Relaxed structures from a DFT study of an adatom of Na on free-standing monolayer InSe

They can include metastable forms and reference structures, such as a clean host or a free molecule. Learned potentials proposed many of the starting structures, and made any amorphous part.

A slab (In72NaSe72, charge +1), relaxed in r2SCAN+rVV10:
145
Lattice="24.0428 0 0 -12.0214 20.8217 0 0 0 21" pbc="T T F"
Se 0.018 2.324 6.915
Se 20.019 2.323 6.913
Se -2.003 5.816 6.939
Se -9.989 19.649 6.939
Se 5.983 19.648 6.939
Se 10.018 19.645 6.915
Se 4.02 2.316 6.978
Se 8.018 2.314 6.993
Se 12.018 2.314 6.992
Se 16.016 2.316 6.977
Se 2.012 5.794 6.977
Se 6.016 5.787 6.992
Se 10.018 5.785 6.998
Se 14.02 5.787 6.992
Se 18.024 5.794 6.977
Se -4.009 9.267 6.981
Se 0.003 9.266 6.981
Se 4.009 9.258 6.993
Se 8.015 9.254 6.998
Se 12.021 9.254 6.998
Se 16.027 9.258 6.992
Se -6.009 12.725 6.991
Se -2.003 12.729 6.989
Se 2.003 12.725 6.991
Se 6.009 12.721 6.993
Se 10.018 12.719 6.993
Se 14.027 12.721 6.992
Se -8.005 16.187 6.982
Se -4.003 16.193 6.989
Se -0.003 16.193 6.99
Se 3.998 16.187 6.982
Se 8.01 16.183 6.978
Se 12.026 16.183 6.977
Se -5.999 19.661 6.982
Se -2.003 19.664 6.991
Se 1.992 19.661 6.982
In -2.004 3.483 8.143
In -12.01 20.815 8.142
In 8.003 20.816 8.143
In 2.009 3.474 8.219
In 18.028 3.473 8.218
In -4.009 6.953 8.237
In 0.003 6.953 8.238
In -10.009 17.344 8.239
In 6.002 17.344 8.24
In 10.018 17.345 8.22
In -8.003 20.818 8.239
In 3.996 20.818 8.239
In 8.019 0 8.267
In 12.017 0 8.267
In 6.022 3.476 8.264
In 10.018 3.473 8.272
In 14.014 3.476 8.264
In 4.017 6.948 8.264
In 8.018 6.943 8.274
In 12.018 6.943 8.274
In 16.019 6.947 8.263
In -6.013 10.415 8.266
In -2.003 10.418 8.26
In 2.006 10.415 8.266
In 6.013 10.41 8.272
In 10.018 10.407 8.274
In 14.023 10.41 8.272
In -8.012 13.877 8.266
In -4.006 13.882 8.268
In -0.001 13.882 8.268
In 4.005 13.877 8.267
In 8.013 13.87 8.265
In 12.023 13.87 8.264
In -6.005 17.348 8.26
In 1.998 17.348 8.261
In -2.003 17.35 8.268
In -2.004 3.517 10.919
In -11.98 20.799 10.918
In 7.974 20.8 10.918
In 4.022 -0.001 11.025
In 16.014 -0.001 11.025
In 2.068 3.507 11.009
In 17.969 3.507 11.008
In -4.014 6.954 11.023
In 0.006 6.954 11.024
In 16.015 6.952 11.05
In -2.004 10.416 11.045
In -10.009 17.34 11.025
In -6.006 17.349 11.046
In 1.999 17.349 11.046
In 6.003 17.34 11.025
In 10.019 17.277 11.01
In 8.018 0 11.052
In 12.018 0 11.052
In 6.028 3.477 11.051
In 10.018 3.473 11.058
In 14.008 3.477 11.05
In 8.018 6.943 11.06
In 12.018 6.943 11.06
In 4.021 6.952 11.051
In -6.012 10.414 11.051
In 2.005 10.415 11.052
In 6.013 10.41 11.058
In 10.018 10.406 11.06
In 14.023 10.41 11.058
In -8.012 13.878 11.052
In -4.006 13.882 11.053
In -0.001 13.882 11.053
In 4.005 13.878 11.053
In 8.011 13.864 11.051
In 12.025 13.863 11.051
In -2.003 17.351 11.053
Se -0.019 2.303 12.215
Se 20.055 2.303 12.217
Se 10.018 19.687 12.215
Se 4.006 2.309 12.315
Se 8.014 2.311 12.334
Se 12.022 2.311 12.334
Se 16.031 2.31 12.314
Se -2.004 5.764 12.282
Se 1.999 5.785 12.315
Se 6.01 5.783 12.334
Se 10.018 5.783 12.338
Se 14.026 5.783 12.333
Se 18.037 5.785 12.314
Se -4.005 9.247 12.321
Se -0.003 9.247 12.321
Se 4.005 9.255 12.334
Se 8.014 9.255 12.339
Se 12.023 9.255 12.338
Se 16.031 9.255 12.333
Se -6.01 12.725 12.331
Se -2.003 12.722 12.33
Se 2.003 12.725 12.332
Se 6.009 12.726 12.335
Se 10.018 12.726 12.334
Se 14.027 12.726 12.334
Se -8.019 16.2 12.321
Se -4.009 16.196 12.33
Se 0.002 16.196 12.33
Se 4.012 16.201 12.322
Se 8.011 16.199 12.316
Se 12.025 16.198 12.315
Se -10.036 19.676 12.283
Se -6.018 19.666 12.321
Se -2.003 19.665 12.332
Se 2.011 19.667 12.322
Se 6.029 19.676 12.283
Na 22.042 1.153 14.087

A slab (In72NaSe72, charge +1), relaxed in r2SCAN+rVV10:
145
Lattice="24.0428 0 0 -12.0214 20.8217 0 0 0 21" pbc="T T F"
Se 4.02 2.321 6.928
Se 20.025 2.321 6.925
Se 0.002 2.364 6.86
Se -2.007 5.8 6.94
Se 2.01 5.801 6.939
Se 0.001 9.262 6.949
Se -8.003 16.184 6.94
Se -4 16.192 6.949
Se 4.001 16.191 6.949
Se 8.004 16.183 6.939
Se 12.022 16.181 6.926
Se -9.974 19.641 6.86
Se 9.976 19.641 6.861
Se -5.994 19.663 6.939
Se 5.996 19.662 6.939
Se 8.021 2.315 6.953
Se 12.022 2.314 6.957
Se 16.024 2.315 6.952
Se 6.015 5.789 6.953
Se 10.02 5.785 6.958
Se 14.025 5.785 6.957
Se 18.03 5.789 6.952
Se -4.007 9.258 6.954
Se 4.009 9.258 6.955
Se 8.015 9.255 6.957
Se 12.022 9.253 6.957
Se 16.03 9.255 6.957
Se -6.007 12.722 6.954
Se -2.002 12.725 6.954
Se 2.004 12.725 6.954
Se 6.009 12.722 6.955
Se 10.017 12.719 6.953
Se 14.028 12.719 6.953
Se 0.001 16.194 6.954
Se -1.999 19.665 6.954
Se 2.001 19.665 6.954
In 0.002 0.001 7.992
In 4.016 0 8.176
In 8.026 0.003 8.226
In 12.022 0.002 8.233
In 16.02 0.003 8.226
In 20.028 0.001 8.175
In -2.007 3.477 8.174
In 2.009 3.479 8.175
In 6.023 3.477 8.22
In 10.024 3.474 8.233
In 14.022 3.474 8.232
In 18.023 3.477 8.218
In -4.013 6.949 8.226
In 4.016 6.949 8.227
In 8.021 6.944 8.233
In 12.022 6.941 8.235
In 16.024 6.943 8.232
In 0.001 6.951 8.215
In -6.011 10.411 8.233
In -2.003 10.415 8.229
In 2.005 10.415 8.23
In 6.013 10.411 8.234
In 10.019 10.405 8.233
In 14.025 10.405 8.233
In -8.01 13.871 8.226
In -4.004 13.88 8.229
In 0.001 13.882 8.23
In 4.005 13.879 8.229
In 8.012 13.872 8.226
In 12.023 13.869 8.219
In -10.014 17.345 8.175
In -6.001 17.347 8.215
In 6.003 17.347 8.215
In 10.014 17.344 8.174
In -2 17.351 8.229
In 2.001 17.351 8.229
In 0.002 0.002 10.752
In 4.05 0.028 10.963
In 8.026 0.004 11.012
In 12.023 0.002 11.019
In 16.019 0.004 11.012
In 19.995 0.029 10.963
In 2.051 3.494 10.962
In 6.038 3.486 11.007
In 10.026 3.475 11.019
In 14.019 3.475 11.018
In 18.007 3.486 11.006
In 21.995 3.492 10.962
In -4.014 6.949 11.012
In 0.001 6.948 10.999
In 4.016 6.949 11.013
In 8.022 6.945 11.019
In 12.022 6.941 11.021
In 16.023 6.945 11.019
In -6.011 10.411 11.019
In -2.003 10.414 11.015
In 2.004 10.414 11.015
In 6.013 10.411 11.019
In 10.019 10.403 11.019
In 14.026 10.403 11.019
In -8.01 13.871 11.012
In -4.004 13.881 11.015
In 0.001 13.882 11.016
In 4.006 13.881 11.015
In 8.013 13.871 11.012
In 12.023 13.852 11.007
In -6.004 17.349 10.998
In 6.006 17.348 10.999
In 10.022 17.301 10.962
In 14.021 17.301 10.963
In -2.001 17.351 11.015
In 2.002 17.351 11.015
Se 0.002 2.261 12.17
Se -10.063 19.692 12.17
Se 10.066 19.692 12.168
Se 4.01 2.315 12.27
Se 8.017 2.314 12.293
Se 12.023 2.313 12.298
Se 16.029 2.314 12.293
Se 20.035 2.315 12.27
Se -1.999 5.77 12.274
Se 2 5.771 12.275
Se 6.012 5.785 12.294
Se 10.019 5.784 12.298
Se 14.026 5.784 12.298
Se 18.033 5.785 12.293
Se 0 9.248 12.289
Se -4.004 9.253 12.295
Se 4.006 9.253 12.295
Se 8.014 9.255 12.299
Se 12.022 9.254 12.299
Se 16.031 9.255 12.298
Se -6.009 12.728 12.295
Se -2.003 12.725 12.294
Se 2.004 12.725 12.294
Se 6.012 12.728 12.295
Se 10.018 12.724 12.293
Se 14.027 12.724 12.293
Se -8.024 16.206 12.273
Se -4.013 16.199 12.289
Se 0 16.195 12.294
Se 4.014 16.199 12.289
Se 8.025 16.206 12.275
Se 12.022 16.193 12.271
Se -6.023 19.669 12.274
Se -2.005 19.664 12.294
Se 2.007 19.664 12.294
Se 6.026 19.669 12.274
Na 0.001 0.002 14.14

A slab (In72NaSe72, net moment 1 μB), relaxed in r2SCAN+rVV10:
145
Lattice="24.0428 0 0 -12.0214 20.8217 0 0 0 21" pbc="T T F"
Se 0.019 2.325 6.941
Se 4.025 2.317 6.997
Se 8.027 2.315 7.022
Se 12.022 2.315 7.038
Se 16.013 2.311 7.024
Se 20.014 2.322 6.956
Se -2.005 5.821 6.964
Se 2.015 5.798 6.999
Se 6.023 5.792 7.026
Se 10.021 5.788 7.042
Se 14.019 5.786 7.044
Se 18.02 5.795 7.015
Se -4.011 9.268 7.013
Se 0.006 9.272 7.009
Se 4.015 9.265 7.026
Se 8.018 9.256 7.045
Se 12.019 9.254 7.05
Se 16.023 9.257 7.036
Se -6.01 12.724 7.024
Se -2 12.731 7.019
Se 2.008 12.73 7.03
Se 6.013 12.724 7.044
Se 10.016 12.719 7.049
Se 14.024 12.719 7.037
Se -8.005 16.183 7.013
Se -4 16.193 7.017
Se 0.002 16.195 7.027
Se 4.002 16.188 7.035
Se 8.005 16.181 7.028
Se 12.024 16.178 7.016
Se -9.986 19.644 6.963
Se 5.98 19.646 6.987
Se 10.015 19.64 6.959
Se -5.993 19.661 7.005
Se -1.996 19.665 7.025
Se 1.996 19.662 7.032
In -2.003 3.487 8.169
In 2.01 3.474 8.24
In -12.006 20.815 8.17
In 8.002 20.815 8.188
In 8.022 0.001 8.294
In 12.019 0.001 8.31
In 6.023 3.473 8.287
In 10.02 3.474 8.313
In 14.018 3.474 8.314
In 18.025 3.475 8.262
In 8.02 6.944 8.318
In 12.018 6.943 8.325
In 16.021 6.947 8.309
In -4.01 6.952 8.27
In 0.005 6.954 8.26
In 4.016 6.95 8.29
In -6.013 10.415 8.302
In -2.002 10.418 8.288
In 2.008 10.417 8.299
In 6.015 10.411 8.319
In 10.018 10.407 8.328
In 14.023 10.41 8.321
In -8.011 13.877 8.302
In -4.005 13.882 8.296
In 0.001 13.883 8.303
In 4.007 13.878 8.316
In 8.014 13.874 8.32
In 12.024 13.872 8.313
In -10.009 17.343 8.27
In -6.003 17.348 8.286
In 1.999 17.348 8.309
In 6.004 17.346 8.296
In 10.019 17.342 8.267
In -2.002 17.351 8.3
In -8 20.819 8.257
In 4 20.818 8.293
In -1.998 3.52 10.949
In -11.975 20.801 10.949
In 4.022 -0.002 11.045
In 2.075 3.511 11.033
In 0.006 6.953 11.048
In 7.973 20.798 10.968
In 8.02 0.001 11.081
In 12.019 0 11.098
In 16.018 0 11.081
In 6.032 3.473 11.075
In 10.022 3.473 11.101
In 14.012 3.475 11.103
In 17.969 3.511 11.056
In 8.018 6.942 11.106
In 12.018 6.944 11.113
In -4.012 6.953 11.059
In 4.021 6.957 11.078
In 16.017 6.955 11.098
In -6.01 10.415 11.089
In -2.002 10.417 11.076
In 2.008 10.415 11.087
In 6.015 10.413 11.107
In 10.019 10.406 11.116
In 14.026 10.411 11.109
In -8.01 13.879 11.089
In -4.005 13.882 11.083
In 0 13.882 11.09
In 4.006 13.878 11.103
In 8.012 13.868 11.109
In 12.029 13.864 11.102
In -10.01 17.34 11.059
In 2 17.35 11.096
In 6.006 17.342 11.085
In 10.021 17.276 11.061
In -6.005 17.35 11.073
In -2.003 17.351 11.087
Se -0.009 2.308 12.246
Se 4.01 2.307 12.338
Se 20.059 2.31 12.255
Se -2 5.767 12.315
Se 2 5.789 12.34
Se -0.001 9.245 12.349
Se -10.029 19.676 12.315
Se -6.018 19.669 12.346
Se 6.031 19.677 12.343
Se 10.026 19.687 12.255
Se 8.014 2.31 12.367
Se 12.021 2.311 12.381
Se 16.033 2.311 12.369
Se 6.002 5.777 12.363
Se 10.016 5.781 12.386
Se 14.029 5.785 12.382
Se 18.041 5.791 12.36
Se -4 9.249 12.354
Se 4.004 9.254 12.372
Se 8.012 9.252 12.388
Se 12.026 9.255 12.391
Se 16.037 9.259 12.38
Se -6.005 12.727 12.365
Se -2.004 12.722 12.361
Se 1.999 12.722 12.372
Se 6.008 12.726 12.387
Se 10.021 12.727 12.386
Se 14.035 12.728 12.381
Se -8.015 16.204 12.352
Se -4.01 16.196 12.359
Se -0.002 16.194 12.37
Se 4.011 16.2 12.373
Se 8.014 16.2 12.374
Se 12.033 16.198 12.363
Se -2.007 19.663 12.367
Se 2.009 19.667 12.37
Na 22.043 1.161 14.059

A slab (In72NaSe72, net moment 1 μB), relaxed in r2SCAN+rVV10:
145
Lattice="24.0428 0 0 -12.0214 20.8217 0 0 0 21" pbc="T T F"
Se 10.017 19.644 6.949
Se 0.018 2.324 6.956
Se 4.021 2.313 7.009
Se 8.017 2.313 7.025
Se 12.017 2.313 7.022
Se 16.013 2.313 7.008
Se 20.017 2.323 6.951
Se -2.004 5.82 6.974
Se 2.01 5.797 7.008
Se 6.014 5.786 7.027
Se 10.016 5.784 7.027
Se 14.02 5.786 7.024
Se 18.025 5.797 7.006
Se -4.01 9.266 7.014
Se 0.002 9.265 7.016
Se 4.008 9.256 7.025
Se 8.014 9.253 7.027
Se 12.02 9.254 7.025
Se 16.026 9.257 7.023
Se -6.011 12.725 7.021
Se -2.005 12.728 7.018
Se 2.001 12.725 7.021
Se 6.008 12.721 7.023
Se 10.017 12.719 7.023
Se 14.026 12.721 7.023
Se -8.005 16.186 7.013
Se -4.005 16.192 7.019
Se -0.005 16.192 7.018
Se 3.998 16.186 7.012
Se 8.006 16.182 7.009
Se 12.028 16.182 7.007
Se -9.988 19.647 6.975
Se 5.981 19.648 6.973
Se -6 19.661 7.016
Se -2.005 19.663 7.021
Se 1.991 19.661 7.012
In -2.006 3.485 8.178
In 10.018 17.343 8.25
In -12.011 20.812 8.179
In 8.002 20.814 8.179
In 8.019 0 8.298
In 12.016 0 8.296
In 2.013 3.476 8.253
In 6.019 3.473 8.298
In 10.017 3.472 8.302
In 14.014 3.474 8.295
In 18.024 3.475 8.25
In 4.013 6.946 8.298
In 8.017 6.942 8.305
In 12.017 6.943 8.302
In 16.02 6.946 8.295
In -4.011 6.952 8.274
In 0.002 6.951 8.275
In -6.014 10.415 8.297
In -2.005 10.418 8.292
In 2.005 10.415 8.298
In 6.012 10.409 8.302
In 10.017 10.406 8.302
In 14.022 10.409 8.301
In -8.013 13.877 8.297
In -4.007 13.881 8.297
In -0.002 13.881 8.296
In 4.004 13.877 8.296
In 8.012 13.87 8.296
In 12.022 13.871 8.295
In -10.009 17.342 8.273
In -6.005 17.347 8.292
In -2.004 17.35 8.296
In 1.997 17.347 8.289
In 6 17.344 8.273
In -8.004 20.818 8.275
In 3.995 20.817 8.273
In -2.005 3.519 10.957
In 2.073 3.511 11.047
In 17.965 3.51 11.044
In 10.019 17.275 11.044
In -11.981 20.796 10.958
In 7.973 20.797 10.958
In 4.02 0 11.064
In 8.018 -0.001 11.085
In 12.016 -0.001 11.083
In 16.013 -0.001 11.061
In 6.027 3.474 11.086
In 10.017 3.472 11.09
In 14.006 3.475 11.084
In 8.017 6.942 11.092
In 12.016 6.943 11.09
In -4.015 6.953 11.062
In 0.006 6.952 11.064
In 4.018 6.953 11.086
In 16.015 6.952 11.083
In -6.013 10.414 11.084
In -2.004 10.416 11.079
In 2.005 10.415 11.085
In 6.012 10.41 11.09
In 10.017 10.405 11.09
In 14.023 10.41 11.089
In -8.013 13.878 11.084
In -4.007 13.881 11.084
In -0.002 13.882 11.083
In 4.003 13.877 11.083
In 8.009 13.863 11.084
In 12.025 13.864 11.083
In -10.01 17.339 11.062
In -6.007 17.348 11.079
In -2.004 17.35 11.083
In 1.998 17.349 11.076
In 6.002 17.339 11.061
Se -0.014 2.305 12.251
Se 16.026 2.31 12.35
Se 20.048 2.305 12.252
Se -2.005 5.766 12.323
Se 8.01 16.196 12.349
Se -10.034 19.673 12.323
Se 6.024 19.673 12.321
Se 10.016 19.681 12.255
Se 4.009 2.309 12.356
Se 8.016 2.31 12.367
Se 12.019 2.309 12.366
Se 2 5.788 12.357
Se 6.009 5.783 12.366
Se 10.017 5.783 12.369
Se 14.024 5.784 12.363
Se 18.034 5.788 12.353
Se -4.006 9.25 12.355
Se -0.003 9.249 12.355
Se 4.005 9.257 12.367
Se 8.013 9.254 12.369
Se 12.021 9.254 12.368
Se 16.03 9.256 12.365
Se -6.01 12.725 12.363
Se -2.004 12.724 12.361
Se 2.001 12.726 12.363
Se 6.006 12.725 12.366
Se 10.017 12.724 12.363
Se 14.027 12.725 12.366
Se -8.017 16.199 12.355
Se -4.008 16.195 12.361
Se 0.001 16.195 12.36
Se 4.009 16.198 12.353
Se 12.025 16.195 12.351
Se -6.016 19.665 12.355
Se -2.004 19.662 12.363
Se 2.007 19.665 12.353
Na 22.036 1.157 14.051

A slab (In72NaSe72, net moment 1 μB), relaxed in r2SCAN+rVV10:
145
Lattice="24.0428 0 0 -12.0214 20.8217 0 0 0 21" pbc="T T F"
Se 0.002 2.367 6.892
Se -9.968 19.636 6.894
Se 9.972 19.635 6.891
Se 4.024 2.321 6.957
Se 8.023 2.312 6.991
Se 12.023 2.311 6.995
Se 16.023 2.313 6.99
Se 20.022 2.32 6.957
Se -2.007 5.803 6.973
Se 2.011 5.802 6.973
Se 6.017 5.788 6.99
Se 10.021 5.783 6.996
Se 14.025 5.783 6.995
Se 18.03 5.788 6.989
Se -4.006 9.258 6.992
Se 0.002 9.263 6.986
Se 4.01 9.258 6.992
Se 8.016 9.253 6.995
Se 12.023 9.25 6.996
Se 16.031 9.253 6.995
Se -6.005 12.719 6.992
Se -2 12.724 6.992
Se 2.004 12.724 6.993
Se 6.009 12.719 6.993
Se 10.017 12.716 6.99
Se 14.03 12.716 6.99
Se -7.997 16.178 6.973
Se -3.997 16.188 6.988
Se 0.002 16.191 6.993
Se 4 16.188 6.986
Se 8.001 16.178 6.974
Se 12.023 16.176 6.957
Se -5.988 19.657 6.972
Se -1.996 19.662 6.993
Se 2 19.662 6.992
Se 5.992 19.658 6.973
In 0.001 -0.002 8.012
In 4.022 0 8.206
In 20.027 0 8.206
In -2.009 3.478 8.206
In 2.012 3.478 8.206
In 0.002 6.95 8.249
In -10.012 17.338 8.207
In 10.015 17.339 8.207
In 8.026 -0.001 8.263
In 12.024 -0.001 8.272
In 16.02 0 8.263
In 6.022 3.475 8.255
In 10.024 3.472 8.271
In 14.022 3.472 8.27
In 18.023 3.475 8.255
In -4.012 6.947 8.262
In 4.016 6.947 8.263
In 8.021 6.942 8.271
In 12.023 6.939 8.273
In 16.025 6.942 8.27
In -6.01 10.409 8.271
In -2.002 10.413 8.267
In 2.006 10.413 8.268
In 6.013 10.409 8.272
In 10.02 10.404 8.271
In 14.026 10.404 8.271
In -8.008 13.87 8.263
In -4.002 13.877 8.268
In 0.002 13.88 8.27
In 4.006 13.878 8.268
In 8.012 13.869 8.263
In 12.023 13.868 8.256
In -6 17.345 8.25
In -1.998 17.348 8.268
In 2.002 17.348 8.268
In 6.003 17.344 8.25
In 0.002 -0.002 10.775
In 4.054 0.029 10.998
In 19.997 0.027 10.998
In 2.052 3.49 10.998
In 6.037 3.483 11.045
In 18.009 3.483 11.045
In 21.995 3.491 10.998
In 0.002 6.945 11.036
In 12.024 13.851 11.046
In -6.004 17.347 11.037
In 6.007 17.347 11.037
In 10.024 17.299 10.999
In 14.023 17.298 10.999
In 8.027 0 11.051
In 12.024 -0.001 11.06
In 16.02 0.001 11.051
In 10.026 3.472 11.059
In 14.02 3.472 11.058
In -4.012 6.947 11.051
In 4.016 6.947 11.051
In 8.023 6.943 11.058
In 12.023 6.939 11.061
In 16.025 6.943 11.058
In -6.009 10.409 11.059
In -2.001 10.411 11.055
In 2.005 10.411 11.055
In 6.013 10.409 11.06
In 10.019 10.402 11.059
In 14.027 10.402 11.058
In -8.009 13.869 11.052
In -4.003 13.878 11.055
In 0.002 13.879 11.057
In 4.007 13.879 11.055
In 8.013 13.869 11.052
In -2 17.349 11.056
In 2.004 17.349 11.055
Se 0.001 2.259 12.2
Se -10.061 19.691 12.199
Se 10.066 19.69 12.201
Se 4.011 2.314 12.309
Se 8.017 2.311 12.331
Se 12.023 2.311 12.338
Se 16.029 2.311 12.331
Se 20.035 2.313 12.308
Se -1.997 5.769 12.311
Se 2.001 5.769 12.312
Se 6.013 5.784 12.332
Se 10.02 5.782 12.338
Se 14.027 5.782 12.337
Se 18.034 5.784 12.331
Se 0.002 9.245 12.328
Se -4.003 9.251 12.334
Se 4.006 9.251 12.335
Se 8.015 9.253 12.338
Se 12.023 9.252 12.338
Se 16.032 9.253 12.338
Se -6.008 12.725 12.335
Se -2.001 12.723 12.334
Se 2.006 12.723 12.334
Se 6.012 12.725 12.335
Se 10.018 12.722 12.332
Se 14.029 12.722 12.332
Se -8.022 16.203 12.313
Se -4.012 16.197 12.328
Se 0.002 16.193 12.334
Se 4.015 16.197 12.329
Se 8.025 16.203 12.312
Se 12.023 16.191 12.309
Se -6.022 19.666 12.313
Se -2.003 19.662 12.335
Se 2.008 19.662 12.335
Se 6.027 19.667 12.311
Na 0.002 -0.001 14.109

A slab (In72NaSe72, net moment 1 μB), relaxed in r2SCAN+rVV10:
145
Lattice="24.0428 0 0 -12.0214 20.8217 0 0 0 21" pbc="T T F"
Se 0.003 2.371 6.891
Se -9.967 19.638 6.892
Se 9.974 19.639 6.897
Se 4.024 2.323 6.957
Se 8.024 2.316 6.991
Se 12.024 2.314 6.996
Se 16.025 2.316 6.991
Se 20.023 2.323 6.956
Se -2.008 5.804 6.974
Se 2.012 5.804 6.974
Se 6.018 5.791 6.99
Se 10.022 5.786 6.996
Se 14.026 5.786 6.996
Se 18.03 5.791 6.991
Se -4.006 9.261 6.993
Se 0.002 9.265 6.987
Se 4.011 9.261 6.992
Se 8.016 9.255 6.996
Se 12.024 9.253 6.997
Se 16.032 9.256 6.997
Se -6.004 12.722 6.993
Se -2 12.726 6.993
Se 2.005 12.726 6.992
Se 6.01 12.722 6.993
Se 10.018 12.72 6.991
Se 14.03 12.719 6.99
Se -7.998 16.181 6.976
Se -3.996 16.191 6.987
Se 0.002 16.194 6.992
Se 4.001 16.191 6.987
Se 8.002 16.182 6.973
Se 12.023 16.178 6.954
Se -5.989 19.662 6.974
Se -1.996 19.664 6.993
Se 2.001 19.665 6.992
Se 5.993 19.66 6.971
In 0.005 0.003 8.012
In 4.02 0.004 8.209
In 20.024 0.003 8.208
In -2.009 3.479 8.207
In 2.013 3.479 8.208
In 0.002 6.952 8.249
In -10.014 17.342 8.207
In -5.998 17.348 8.25
In 10.016 17.339 8.208
In 8.027 0.003 8.263
In 12.024 0.002 8.272
In 16.021 0.002 8.263
In 6.023 3.477 8.255
In 10.025 3.475 8.272
In 14.023 3.474 8.27
In 18.026 3.477 8.256
In 8.022 6.944 8.272
In 12.024 6.941 8.274
In 16.026 6.944 8.271
In -4.012 6.951 8.264
In 4.016 6.95 8.262
In -6.009 10.412 8.273
In -2.002 10.416 8.269
In 2.007 10.416 8.268
In 6.014 10.412 8.272
In 10.02 10.407 8.271
In 14.027 10.407 8.271
In -8.008 13.871 8.264
In -4.001 13.88 8.269
In 0.003 13.882 8.27
In 4.007 13.88 8.268
In 8.013 13.873 8.263
In 12.024 13.872 8.255
In 6.004 17.348 8.251
In -1.998 17.351 8.268
In 2.003 17.351 8.267
In 0.008 0.005 10.775
In 4.052 0.032 11.001
In 19.994 0.032 10.999
In 2.055 3.494 11
In 6.037 3.486 11.045
In 18.011 3.486 11.046
In 21.996 3.492 10.999
In 0.002 6.947 11.035
In 12.025 13.855 11.044
In -6.003 17.35 11.036
In 6.008 17.35 11.037
In 10.026 17.299 10.999
In 14.02 17.302 10.999
In 8.027 0.003 11.051
In 12.024 0.001 11.06
In 16.021 0.003 11.051
In 10.027 3.474 11.06
In 14.021 3.475 11.058
In 8.022 6.946 11.06
In 12.024 6.941 11.062
In 16.025 6.946 11.059
In -4.012 6.951 11.052
In 4.017 6.95 11.05
In -6.008 10.412 11.061
In -2.001 10.414 11.056
In 2.006 10.414 11.055
In 6.013 10.412 11.06
In 10.02 10.405 11.058
In 14.028 10.406 11.059
In -8.009 13.871 11.052
In -4.003 13.882 11.056
In 0.003 13.882 11.057
In 4.007 13.881 11.055
In 8.014 13.873 11.051
In -2 17.351 11.055
In 2.004 17.351 11.055
Se 0.004 2.263 12.204
Se -10.061 19.692 12.203
Se 10.068 19.694 12.195
Se 4.012 2.317 12.312
Se 8.017 2.314 12.332
Se 12.024 2.313 12.339
Se 16.03 2.314 12.331
Se 20.037 2.316 12.311
Se -1.997 5.771 12.311
Se 2.002 5.773 12.312
Se 6.012 5.786 12.332
Se 10.02 5.785 12.339
Se 14.027 5.785 12.339
Se 18.035 5.787 12.332
Se 0.003 9.247 12.328
Se -4.001 9.255 12.337
Se 4.007 9.254 12.335
Se 8.016 9.256 12.339
Se 12.024 9.255 12.337
Se 16.032 9.256 12.339
Se -6.007 12.729 12.336
Se -2.001 12.726 12.334
Se 2.006 12.725 12.334
Se 6.013 12.729 12.334
Se 10.02 12.726 12.331
Se 14.028 12.726 12.333
Se -8.022 16.206 12.31
Se -4.011 16.2 12.329
Se 0.002 16.196 12.334
Se 4.015 16.199 12.328
Se 8.026 16.206 12.313
Se 12.024 16.192 12.312
Se -6.021 19.669 12.313
Se -2.003 19.664 12.335
Se 2.008 19.664 12.335
Se 6.026 19.669 12.314
Na 0 -0.002 14.109
